Relaxed structures from a DFT study of Al on Ga's site next to interstitial Ga in Ga2O3 (C2/m); on the Ga site with 4 O at 1.84 to 1.87 Å

They can include metastable forms, forms that only their symmetry keeps from distorting, and reference structures, such as a clean host or a free molecule. Many lattices were held, and may come from another functional. Learned potentials proposed many of the starting structures, and made any amorphous part.

A supercell with the defect (1 Al, 68 Ga and 102 O atoms, charge +1), relaxed in r2SCAN:
171
Lattice="-3.3507 -4.5598 -11.2842 -1.3888 -12.1593 5.641 -10.8679 6.0797 -5.6454" pbc="T T T"
Ga -13.535 -1.526 -15.256
Ga -13.51 1.501 -15.267
O -13.012 -4.579 -13.495
O -13.028 -1.538 -13.493
O -13.06 1.472 -13.492
Ga -10.177 0.007 -12.954
Ga -10.175 -3.04 -12.935
O -9.186 -1.516 -12.66
O -9.185 -4.565 -12.646
Ga -13.403 -6.082 -12.339
Ga -13.382 -3.05 -12.349
Ga -13.391 -0.025 -12.324
O -5.395 -4.575 -11.657
O -11.51 -3.047 -11.642
O -11.505 0.001 -11.638
O -11.509 -6.079 -11.54
O -13.562 -7.582 -10.955
O -13.557 -4.582 -10.952
O -7.439 -6.089 -10.906
O -7.473 -3.065 -10.914
O -13.562 -1.538 -10.929
Ga -11.67 -10.653 -10.257
Ga -5.592 -3.08 -10.265
Ga -11.693 -7.63 -10.235
Ga -5.546 -6.095 -10.231
Ga -11.693 -4.536 -10.223
Ga -11.664 -1.504 -10.248
Ga -11.677 1.522 -10.235
O -9.796 -7.574 -9.882
O -3.651 -6.089 -9.912
O -9.792 -4.575 -9.877
O -9.759 -1.51 -9.91
O -9.766 1.519 -9.909
Ga -8.798 -9.109 -9.621
Ga -8.759 -6.076 -9.614
Ga -8.796 -3.041 -9.592
Ga -8.767 0.005 -9.605
O -12.061 -12.15 -9.08
O -11.954 -9.14 -9.098
O -5.911 -7.612 -9.072
O -5.924 -4.583 -9.071
O -11.953 -3.017 -9.095
O -5.964 -1.55 -9.15
O -12.045 0.004 -9.085
O -12.018 3.041 -9.082
O -12.099 -6.072 -8.811
O -14.204 -7.916 -8.123
O -8.308 -12.17 -7.856
O -8.264 -9.136 -7.867
O -8.319 -6.07 -7.839
O -8.251 -3.002 -7.837
O -8.291 0.006 -7.826
Ga -13.775 -6.079 -7.625
Ga -5.632 -1.606 -7.367
Ga -5.451 -10.651 -7.328
Ga -11.557 -9.109 -7.314
Ga -5.416 -7.621 -7.306
Ga -5.402 -4.576 -7.308
Ga -11.559 -3.049 -7.312
Ga -11.585 0 -7.311
Ga -11.577 3.045 -7.301
Al -11.206 -6.071 -7.219
O -4.451 -3.006 -7.056
O -4.448 -12.164 -6.996
O -10.57 -10.634 -7.018
O -4.425 -9.148 -7.026
O -10.487 -7.624 -7.043
O -4.428 -6.101 -7.007
O -10.476 -4.521 -7.036
O -10.584 -1.517 -7.007
O -10.589 1.518 -7.01
O -10.58 4.571 -7.033
Ga -8.679 -13.664 -6.661
Ga -8.663 -10.644 -6.708
Ga -8.6 -7.623 -6.702
Ga -8.586 -4.526 -6.676
Ga -2.527 -3.067 -6.729
Ga -8.697 -1.507 -6.655
Ga -8.705 1.524 -6.661
O -12.56 -6.074 -6.053
O -6.777 -13.679 -6.011
O -6.772 -10.653 -6.016
O -12.896 -9.093 -6.008
O -6.764 -7.589 -6.012
O -6.743 -4.555 -5.995
O -6.833 1.558 -5.961
O -6.82 -1.546 -5.947
O -8.844 -12.16 -5.299
O -8.832 -9.117 -5.311
O -8.821 -6.071 -5.297
O -2.695 -4.561 -5.296
O -8.829 -3.034 -5.268
O -8.84 0.002 -5.269
O -8.859 3.055 -5.279
O -2.746 -1.629 -5.189
Ga -6.962 -12.163 -4.623
Ga -6.975 -9.093 -4.627
Ga -13.025 -7.616 -4.612
Ga -6.939 -6.07 -4.591
Ga -6.962 -3.035 -4.561
Ga -6.931 0.002 -4.603
Ga -6.974 3.054 -4.587
O -4.916 0.003 -4.37
O -5.09 -15.268 -4.339
O -5.089 -9.058 -4.34
O -11.129 -7.611 -4.261
O -5.036 -6.073 -4.274
O -11.139 -4.556 -4.254
O -5.063 -3.073 -4.254
O -11.172 -1.525 -4.268
O -11.171 1.51 -4.26
O -5.05 -12.161 -4.22
Ga -4.12 -13.754 -4.118
Ga -4.117 -10.572 -4.12
Ga -10.143 -9.131 -3.974
Ga -4.035 -7.587 -3.984
Ga -10.142 -6.082 -3.978
Ga -4.023 -4.57 -3.983
Ga -10.163 -3.034 -3.97
Ga -10.178 -0.007 -3.973
Ga -4.081 -1.59 -3.865
O -7.364 -10.615 -3.509
O -7.322 -7.588 -3.442
O -7.323 -4.56 -3.431
O -7.247 -1.495 -3.404
O -7.245 1.506 -3.434
O -3.341 -10.324 -2.479
O -9.679 -9.132 -2.194
O -3.578 -7.557 -2.213
O -9.685 -6.084 -2.204
O -3.567 -4.544 -2.203
O -9.659 -3.025 -2.205
O -3.57 -1.526 -2.14
O -3.573 1.519 -2.143
Ga -7.023 -10.559 -1.728
Ga -6.825 -7.595 -1.671
Ga -6.832 -4.559 -1.665
Ga -6.843 -1.521 -1.61
O -6.207 -12.16 -1.437
O -5.85 -9.153 -1.424
O -5.835 -6.076 -1.379
O -11.958 -4.553 -1.402
O -5.843 -3.04 -1.347
Ga -3.927 -9.095 -1.093
Ga -10.042 -4.564 -1.07
Ga -10.061 -7.597 -1.05
Ga -3.93 -6.064 -1.048
Ga -3.932 -3.057 -1.009
Ga -3.94 -0.007 -0.994
Ga -4.62 -12.161 -0.509
O -2.034 -9.149 -0.369
O -8.166 -7.598 -0.364
O -2.043 -6.08 -0.355
O -8.166 -4.554 -0.365
O -2.036 -3.049 -0.343
O -4.092 -7.604 0.33
O -4.141 -10.531 0.446
O -10.219 -6.068 0.35
O -4.104 -4.554 0.36
Ga -2.164 -10.631 1.021
Ga -2.208 -7.602 1.031
Ga -2.208 -4.566 1.05
O -6.455 -9.078 1.372
O -6.413 -6.079 1.352
Ga -5.41 -7.585 1.65
Ga -5.474 -10.558 1.772
O -2.55 -12.159 2.147
O -2.551 -9.121 2.186
O -2.573 -6.093 2.19
Ga -2.099 -12.15 3.951
Ga -2.101 -9.117 3.958
